Relaxed structures from a DFT study of a Ge dangling bond (backed by three Si) near the interface of SiO2 on relaxed Si0.75Ge0.25(001)

They can include metastable forms and reference structures, such as a clean host or a free molecule. Learned potentials proposed many of the starting structures, and made any amorphous part.

A reaction's end (Ge24H5O72Si112, net moment 1 μB), relaxed in r2SCAN under constraints:
213
Lattice="10.9898 0 0 0 10.9898 0 0.0872 0.6446 30.3031" pbc="T T T"
H 2.731 8.34 0.044
O 10.635 5.243 0.144
O 10.916 0.37 0.309
O 5.286 9.122 0.439
O 3.508 10.951 0.389
Ge 6.604 1.206 0.556
Ge 1.726 7.314 0.553
Si 4.69 4.703 0.713
Si 6.569 6.262 0.729
Si 0.956 1.534 0.84
Si 9.865 10.192 0.787
Si 9.504 4.36 0.904
Si 5.77 8.228 1.733
Si 2.737 0.398 1.807
Si 5.592 2.907 1.949
Si 2.875 5.696 1.897
Si 0.109 8.496 1.93
Si 8.205 0.204 2.057
Si 10.824 2.963 2.201
Si 8.205 5.66 2.268
Si 4.211 7.098 3.244
Si 1.539 9.823 3.243
Si 4.147 1.606 3.275
Si 1.446 4.332 3.276
Si 9.688 7.147 3.328
Si 6.942 9.664 3.281
Si 9.527 1.546 3.493
Si 6.928 4.155 3.479
Ge 5.504 0.112 4.613
Si 2.859 8.454 4.649
Ge 0.068 0.136 4.677
Si 2.801 2.965 4.669
Ge 5.504 5.645 4.693
Ge 0.054 5.694 4.678
Si 8.338 8.449 4.732
Si 8.275 2.903 4.894
Ge 6.87 1.484 6.144
Ge 1.44 1.578 6.079
Si 4.13 4.293 6.109
Si 9.683 4.315 6.132
Ge 6.947 7.041 6.088
Ge 1.461 7.093 6.073
Si 4.161 9.783 6.085
Si 9.682 9.784 6.124
Si 5.54 8.435 7.449
Si 2.813 0.167 7.459
Si 0.054 2.941 7.476
Si 5.5 2.92 7.478
Si 2.794 5.674 7.47
Si 8.311 5.664 7.49
Si 0.054 8.429 7.486
Si 8.314 11.137 7.493
Si 4.143 1.558 8.835
Si 9.666 1.564 8.821
Si 1.436 4.29 8.823
Si 6.932 4.266 8.815
Si 4.163 7.065 8.803
Si 9.654 7.06 8.834
Si 1.45 9.785 8.829
Si 6.929 9.771 8.819
Si 2.808 2.946 10.191
Si 8.318 2.928 10.189
Ge 11.011 5.636 10.197
Ge 5.523 5.654 10.175
Si 2.823 8.424 10.197
Si 8.285 8.432 10.185
Ge 0.053 11.161 10.209
Ge 5.545 11.16 10.201
Ge 1.458 1.597 11.626
Ge 6.956 1.581 11.622
Si 4.152 4.288 11.585
Si 9.646 4.262 11.61
Ge 1.442 7.022 11.591
Ge 6.916 7.058 11.593
Si 4.176 9.776 11.59
Si 9.633 9.774 11.564
Si 8.284 5.646 12.946
Si 10.976 8.389 12.897
Si 0.048 2.961 13.017
Si 5.554 3.001 12.966
Si 2.79 5.602 12.992
Si 5.508 8.414 12.986
Si 8.335 11.147 12.978
Si 2.863 11.17 12.956
Si 1.382 9.774 14.147
Si 4.259 1.589 14.304
Si 9.663 1.586 14.339
Si 4.087 7.038 14.318
Si 9.659 6.974 14.291
Si 6.973 9.734 14.296
Si 1.446 4.264 14.44
Si 6.88 4.399 14.366
Si 8.29 3.012 15.637
Si 2.649 8.411 15.57
Ge 0.082 11.132 15.642
Si 8.342 8.367 15.655
Ge 5.682 11.165 15.666
Si 2.83 2.818 15.753
Ge 0.066 5.717 15.819
Ge 5.473 5.804 15.8
Ge 3.753 10.137 16.714
Si 2.015 0.812 16.852
Si 10.122 9.332 16.855
Si 7.114 1.574 17.012
Si 0.884 7.693 16.975
Si 4.206 4.227 17.086
Ge 9.749 4.132 17.186
Si 6.893 7.244 17.153
H 10.756 3.067 17.64
O 8.361 0.956 17.917
O 7.53 6.114 18.13
O 3.275 5.064 18.197
O 6.32 8.391 18.196
H 3.943 9.733 18.165
Si 5.47 2.616 18.28
O 9.729 9.753 18.408
O 1.845 0.667 18.517
O 1.114 7.589 18.627
O 4.345 1.49 18.697
Si 8.734 5.409 18.941
Si 8.84 10.929 19.076
O 0.865 5.102 19.32
Si 2.901 1.499 19.427
O 2.236 2.951 19.396
Si 2.36 4.527 19.425
O 9.756 6.577 19.451
O 6.086 3.135 19.688
Si 0.368 6.601 19.671
Si 6.461 9.059 19.667
O 7.479 10.307 19.694
O 9.723 0.704 20.213
O 5.008 9.585 20.19
O 8.076 4.726 20.266
Si 6.621 4.206 20.753
O 5.537 5.401 20.848
O 6.996 7.989 20.777
O 2.967 4.913 20.862
O 3.793 7.378 20.887
O 3.139 1.058 20.951
O 0.762 6.914 21.2
Si 4.111 5.886 21.416
Si 4.194 8.856 21.397
Si 10.263 11.296 21.693
O 2.87 9.648 21.853
O 9.946 9.721 21.852
O 0.857 0.477 21.968
Si 2.441 11.193 22.124
O 6.766 3.448 22.161
Si 6.74 8.026 22.384
O 5.265 8.679 22.625
O 9.448 1.133 22.812
Si 0.438 6.638 22.756
O 4.046 5.846 23.026
O 6.86 6.53 22.956
O 10.934 5.143 23.14
O 10.114 7.482 23.123
O 7.835 8.917 23.155
Si 9.444 8.926 23.155
O 2.991 0.593 23.59
O 1.752 6.988 23.644
Si 6.353 3.087 23.676
O 4.996 2.232 23.758
Si 9.066 1.829 24.22
O 7.5 2.151 24.288
Si 3.103 6.323 24.254
O 9.918 3.169 24.373
Si 10.045 4.758 24.445
Si 7.048 5.866 24.421
O 6.21 4.481 24.497
O 9.932 9.567 24.52
Si 3.936 1.388 24.637
O 8.606 5.486 24.561
O 2.781 5.03 25.151
O 3.898 7.4 25.161
O 3.017 2.44 25.44
O 9.377 0.903 25.497
O 6.498 6.938 25.517
O 4.659 11.424 25.742
O 10.841 5.161 25.787
Si 10.083 10.488 25.799
O 0.681 10.676 26.025
Si 3.155 3.859 26.183
Si 5.131 7.514 26.213
O 5.233 9.055 26.701
O 4.608 4.048 26.864
O 9.419 9.796 27.106
Si 4.5 10.463 27.052
O 2.918 10.245 27.312
O 2.162 3.887 27.432
Si 10.578 5.116 27.372
Si 1.444 10.854 27.438
O 4.862 6.591 27.515
H 8.054 2.097 27.678
O 9.082 5.64 27.717
O 1.381 1.418 27.816
O 10.719 3.598 27.97
Si 5.138 5.066 28.001
O 0.669 6.137 28.038
O 6.707 4.706 28.127
Si 1.188 2.94 28.276
O 0.626 9.999 28.542
O 5.074 11.092 28.451
Si 10.057 9.517 28.564
Si 7.952 5.426 28.848
O 10.087 7.972 28.987
Si 0.314 6.963 29.392
O 4.434 4.903 29.451
O 7.382 6.809 29.52
H 7.407 2.375 29.618
O 9.239 10.325 29.697
O 1.558 3.026 29.84
O 8.563 4.475 30.028
Si 5.07 11.222 30.091

A reaction's end (Ge24H5O72Si112, net moment 1 μB), relaxed in HSE06:
213
Lattice="10.9898 0 0 0 10.9898 0 0.0872 0.6446 30.3031" pbc="T T T"
H 2.702 8.325 0.041
O 10.554 5.272 0.157
O 10.921 0.36 0.337
O 5.323 9.132 0.428
O 3.529 10.949 0.409
Ge 6.598 1.245 0.61
Ge 1.693 7.307 0.564
Si 4.673 4.724 0.742
Si 0.962 1.528 0.839
Si 6.564 6.257 0.763
Si 9.865 10.191 0.81
Si 9.473 4.345 0.931
Si 5.777 8.243 1.734
Si 2.743 0.402 1.813
Si 2.86 5.712 1.919
Si 5.573 2.93 1.983
Si 0.099 8.497 1.954
Si 8.211 0.229 2.068
Si 10.837 2.968 2.2
Si 8.193 5.653 2.301
Si 4.206 7.122 3.244
Si 1.538 9.831 3.25
Si 4.136 1.613 3.291
Si 1.443 4.339 3.291
Si 9.677 7.149 3.345
Si 6.942 9.68 3.283
Si 9.533 1.563 3.501
Si 6.911 4.161 3.51
Ge 5.503 0.122 4.615
Ge 0.067 0.144 4.681
Si 2.791 2.972 4.683
Ge 0.047 5.7 4.688
Ge 5.489 5.664 4.702
Si 2.859 8.469 4.655
Si 8.33 8.459 4.738
Si 8.274 2.911 4.905
Ge 1.432 1.586 6.091
Si 4.121 4.303 6.116
Si 9.678 4.323 6.142
Ge 1.46 7.103 6.076
Ge 6.939 7.053 6.095
Si 4.16 9.796 6.091
Si 9.678 9.792 6.125
Ge 6.868 1.489 6.151
Si 2.812 0.177 7.463
Si 5.497 2.932 7.478
Si 0.047 2.951 7.483
Si 2.789 5.683 7.475
Si 8.306 5.674 7.493
Si 0.05 8.44 7.486
Si 5.535 8.447 7.453
Si 8.313 11.142 7.496
Si 4.141 1.571 8.834
Si 9.661 1.573 8.822
Si 1.432 4.299 8.823
Si 6.929 4.275 8.813
Si 4.158 7.077 8.802
Si 9.65 7.071 8.832
Si 1.448 9.793 8.827
Si 6.928 9.779 8.819
Si 8.315 2.937 10.184
Si 2.806 2.957 10.188
Ge 11.008 5.647 10.194
Ge 5.521 5.665 10.17
Si 2.82 8.434 10.193
Si 8.282 8.441 10.182
Ge 0.052 11.171 10.205
Ge 5.543 11.171 10.196
Ge 1.457 1.605 11.623
Ge 6.954 1.592 11.617
Si 4.15 4.298 11.579
Si 9.643 4.271 11.603
Ge 1.441 7.033 11.587
Ge 6.913 7.067 11.59
Si 4.174 9.786 11.583
Si 9.632 9.783 11.556
Si 8.283 5.653 12.938
Si 10.974 8.4 12.889
Si 0.046 2.974 13.007
Si 5.552 3.012 12.956
Si 2.791 5.612 12.984
Si 5.504 8.425 12.979
Si 2.864 11.178 12.95
Si 8.336 11.155 12.966
Si 1.382 9.782 14.136
Si 4.258 1.601 14.292
Si 9.661 1.596 14.323
Si 9.656 6.986 14.277
Si 4.084 7.05 14.31
Si 6.975 9.744 14.28
Si 1.444 4.276 14.425
Si 6.88 4.405 14.355
Si 8.292 3.017 15.623
Si 2.643 8.421 15.561
Si 8.342 8.377 15.636
Ge 0.085 11.145 15.621
Ge 5.685 11.179 15.647
Si 2.83 2.832 15.733
Ge 0.062 5.728 15.8
Ge 5.475 5.813 15.785
Ge 3.754 10.151 16.692
Si 2.02 0.829 16.828
Si 10.123 9.345 16.83
Si 7.116 1.584 17.001
Si 0.874 7.702 16.963
Si 4.204 4.234 17.067
Si 6.903 7.247 17.135
Ge 9.76 4.131 17.167
H 10.771 3.066 17.613
O 8.347 0.968 17.922
O 7.557 6.117 18.094
H 3.947 9.749 18.145
O 3.284 5.065 18.186
O 6.328 8.382 18.184
Si 5.464 2.626 18.255
O 9.727 9.77 18.378
O 1.846 0.692 18.491
O 1.092 7.589 18.613
O 4.341 1.495 18.654
Si 8.738 5.4 18.923
Si 8.839 10.932 19.064
O 0.879 5.105 19.308
Si 2.909 1.508 19.403
O 2.255 2.962 19.396
Si 2.374 4.536 19.417
O 9.757 6.554 19.457
O 6.054 3.146 19.67
Si 0.367 6.596 19.665
Si 6.467 9.051 19.653
O 7.488 10.293 19.68
O 9.726 0.696 20.205
O 8.061 4.71 20.23
O 5.014 9.577 20.168
Si 6.613 4.196 20.738
O 6.992 7.985 20.767
O 3.165 1.06 20.92
O 2.976 4.93 20.851
O 5.54 5.394 20.869
O 3.81 7.384 20.901
O 0.76 6.908 21.194
Si 4.117 5.89 21.426
Si 4.209 8.868 21.389
Si 10.29 11.316 21.68
O 2.893 9.666 21.845
O 0.886 0.5 21.929
O 9.983 9.749 21.881
O 6.776 3.426 22.136
Si 2.465 11.212 22.102
Si 6.746 8.04 22.371
O 5.282 8.708 22.613
O 9.498 1.171 22.797
Si 0.448 6.656 22.754
O 4.036 5.846 23.033
O 6.854 6.552 22.96
O 10.133 7.508 23.121
O 7.847 8.932 23.122
O 10.944 5.17 23.161
Si 9.452 8.942 23.161
O 3.002 0.621 23.569
O 1.761 7.009 23.638
Si 6.379 3.075 23.656
O 5.032 2.213 23.754
Si 9.1 1.849 24.204
O 7.53 2.142 24.261
Si 3.099 6.334 24.26
O 9.92 3.202 24.369
Si 7.049 5.873 24.413
O 6.239 4.471 24.471
Si 10.044 4.787 24.455
Si 3.952 1.396 24.626
O 8.609 5.519 24.553
O 9.884 9.555 24.554
O 2.763 5.048 25.158
O 3.899 7.398 25.174
O 3.05 2.467 25.418
O 9.428 0.929 25.479
O 6.489 6.927 25.517
O 4.642 11.425 25.743
O 10.812 5.174 25.814
Si 10.084 10.498 25.805
O 0.687 10.634 26.021
Si 3.148 3.875 26.181
Si 5.135 7.519 26.22
O 5.239 9.064 26.695
O 4.585 4.091 26.883
O 9.405 9.859 27.128
Si 4.499 10.465 27.054
O 2.922 10.231 27.318
H 7.732 1.606 27.37
O 2.142 3.867 27.416
Si 10.555 5.089 27.396
Si 1.446 10.833 27.431
O 4.883 6.615 27.536
H 7.317 2.15 27.663
O 1.378 1.401 27.786
O 9.059 5.59 27.763
O 10.707 3.563 27.962
Si 5.122 5.089 28.031
O 0.644 6.1 28.075
O 6.676 4.682 28.177
Si 1.178 2.915 28.26
O 0.626 9.999 28.546
O 5.066 11.096 28.453
Si 10.055 9.534 28.569
Si 7.932 5.382 28.894
O 10.078 7.979 28.943
Si 0.272 6.958 29.399
O 4.411 4.946 29.478
O 7.384 6.771 29.564
O 9.248 10.316 29.723
O 1.549 2.995 29.822
O 8.53 4.419 30.072
Si 5.083 11.23 30.091

A reaction's end (Ge24H5O72Si112, net moment 1 μB), relaxed in HSE06:
213
Lattice="10.9898 0 0 0 10.9898 0 0.0872 0.6446 30.3031" pbc="T T T"
H 2.726 8.345 0.062
O 10.609 5.283 0.171
O 10.914 0.362 0.345
O 3.519 10.944 0.418
O 5.295 9.121 0.452
Ge 6.606 1.207 0.568
Ge 1.719 7.32 0.57
Si 4.692 4.719 0.738
Si 0.957 1.53 0.838
Si 6.573 6.267 0.764
Si 9.865 10.187 0.82
Si 9.498 4.375 0.925
Si 2.737 0.406 1.819
Si 5.771 8.235 1.751
Si 2.873 5.707 1.916
Si 5.59 2.91 1.958
Si 0.11 8.497 1.956
Si 8.204 0.211 2.075
Si 10.834 2.973 2.198
Si 8.204 5.663 2.298
Si 4.144 1.618 3.285
Si 1.448 4.338 3.287
Si 4.208 7.113 3.254
Si 9.686 7.154 3.349
Si 6.944 9.67 3.296
Si 1.54 9.832 3.255
Si 9.531 1.561 3.495
Si 6.922 4.155 3.492
Ge 5.503 0.121 4.617
Ge 0.067 0.147 4.681
Si 2.801 2.975 4.678
Ge 0.054 5.699 4.687
Ge 5.501 5.654 4.697
Si 2.861 8.467 4.659
Si 8.338 8.458 4.745
Si 8.278 2.911 4.9
Ge 6.872 1.49 6.148
Ge 1.44 1.587 6.085
Si 4.129 4.303 6.115
Si 9.684 4.322 6.139
Ge 6.946 7.047 6.094
Ge 1.463 7.102 6.079
Si 4.162 9.793 6.093
Si 9.684 9.795 6.13
Si 2.815 0.177 7.462
Si 5.502 2.931 7.479
Si 0.055 2.95 7.479
Si 2.796 5.683 7.474
Si 8.313 5.671 7.493
Si 0.055 8.44 7.488
Si 5.541 8.444 7.451
Si 8.317 11.145 7.497
Si 4.145 1.57 8.834
Si 9.667 1.574 8.82
Si 1.438 4.298 8.822
Si 6.934 4.274 8.813
Si 4.164 7.076 8.802
Si 9.655 7.071 8.832
Si 1.453 9.794 8.828
Si 6.932 9.778 8.817
Si 8.321 2.938 10.184
Si 2.811 2.956 10.187
Ge 11.013 5.647 10.193
Ge 5.526 5.665 10.17
Si 2.825 8.434 10.193
Si 8.287 8.441 10.181
Ge 0.057 11.171 10.205
Ge 5.548 11.169 10.195
Ge 1.462 1.606 11.623
Ge 6.959 1.591 11.615
Si 4.155 4.298 11.579
Si 9.648 4.272 11.603
Ge 1.445 7.033 11.586
Ge 6.917 7.067 11.59
Si 4.178 9.786 11.584
Si 9.636 9.783 11.556
Si 8.288 5.653 12.938
Si 10.979 8.4 12.888
Si 0.05 2.974 13.007
Si 5.557 3.012 12.955
Si 2.795 5.612 12.983
Si 5.508 8.426 12.979
Si 2.869 11.178 12.95
Si 8.34 11.155 12.966
Si 1.386 9.783 14.136
Si 4.263 1.601 14.292
Si 9.665 1.596 14.323
Si 9.661 6.987 14.277
Si 4.087 7.051 14.309
Si 6.979 9.745 14.281
Si 1.448 4.276 14.425
Si 6.885 4.404 14.354
Si 8.296 3.017 15.623
Si 2.647 8.421 15.56
Si 8.347 8.379 15.636
Ge 0.089 11.146 15.621
Ge 5.69 11.179 15.648
Si 2.834 2.831 15.732
Ge 0.066 5.729 15.8
Ge 5.478 5.813 15.783
Ge 3.758 10.152 16.691
Si 2.024 0.829 16.829
Si 10.126 9.348 16.833
Si 7.12 1.585 17.003
Si 0.878 7.703 16.963
Si 4.206 4.236 17.065
Si 6.905 7.248 17.132
Ge 9.763 4.133 17.166
H 10.773 3.067 17.614
O 8.349 0.972 17.928
O 7.557 6.117 18.092
H 3.95 9.749 18.144
O 3.285 5.066 18.183
O 6.329 8.384 18.18
Si 5.467 2.628 18.255
O 9.733 9.775 18.381
O 1.85 0.692 18.491
O 1.096 7.59 18.613
O 4.345 1.497 18.654
Si 8.739 5.401 18.921
Si 8.842 10.934 19.069
O 0.879 5.105 19.305
Si 2.913 1.51 19.403
O 2.256 2.963 19.393
Si 2.374 4.537 19.413
O 9.758 6.557 19.452
Si 6.468 9.051 19.649
O 6.056 3.149 19.669
Si 0.368 6.596 19.662
O 7.491 10.291 19.681
O 9.725 0.697 20.213
O 8.063 4.713 20.229
O 5.015 9.578 20.165
Si 6.614 4.2 20.737
O 2.976 4.931 20.848
O 6.99 7.981 20.761
O 3.17 1.064 20.92
O 5.54 5.398 20.866
O 3.807 7.386 20.897
O 0.757 6.908 21.192
Si 4.115 5.893 21.422
Si 4.209 8.869 21.385
Si 10.295 11.324 21.689
O 2.894 9.67 21.843
O 0.891 0.509 21.93
O 9.991 9.758 21.896
O 6.777 3.43 22.135
Si 2.47 11.216 22.103
Si 6.746 8.038 22.365
O 5.281 8.705 22.609
O 9.509 1.184 22.806
Si 0.442 6.654 22.752
O 4.035 5.848 23.028
O 6.858 6.553 22.958
O 10.13 7.509 23.121
O 7.844 8.935 23.11
O 10.934 5.168 23.154
Si 9.449 8.944 23.165
O 3.008 0.623 23.571
O 1.756 7.002 23.636
Si 6.382 3.081 23.655
O 5.038 2.213 23.753
Si 9.105 1.855 24.216
O 7.536 2.156 24.264
Si 3.098 6.335 24.256
O 9.929 3.205 24.398
Si 7.047 5.876 24.413
O 6.234 4.476 24.469
Si 10.045 4.793 24.459
Si 3.957 1.399 24.628
O 8.606 5.517 24.559
O 9.861 9.547 24.568
O 2.774 5.051 25.161
O 3.895 7.407 25.163
O 3.056 2.471 25.418
O 9.418 0.927 25.488
O 6.484 6.933 25.513
O 4.648 11.431 25.748
O 10.823 5.203 25.806
Si 10.07 10.494 25.814
O 0.675 10.627 26.02
Si 3.16 3.878 26.185
Si 5.128 7.525 26.212
O 5.23 9.067 26.692
O 4.599 4.088 26.884
O 9.399 9.853 27.14
Si 4.494 10.468 27.056
O 2.913 10.249 27.314
H 7.4 1.858 27.373
O 2.154 3.872 27.419
Si 10.568 5.123 27.388
Si 1.435 10.845 27.427
O 4.869 6.619 27.526
O 9.076 5.642 27.748
O 1.353 1.415 27.767
O 10.71 3.597 27.956
Si 5.134 5.098 28.023
O 0.664 6.124 28.07
O 6.698 4.725 28.159
Si 1.172 2.928 28.254
O 5.061 11.083 28.463
Si 10.056 9.538 28.58
O 0.624 10.014 28.551
Si 7.947 5.437 28.879
O 10.094 7.986 28.965
Si 0.303 6.975 29.403
O 4.431 4.946 29.472
H 7.409 2.39 29.641
O 7.384 6.815 29.557
O 9.245 10.317 29.732
O 1.542 2.992 29.816
O 8.559 4.484 30.054
Si 5.071 11.216 30.103
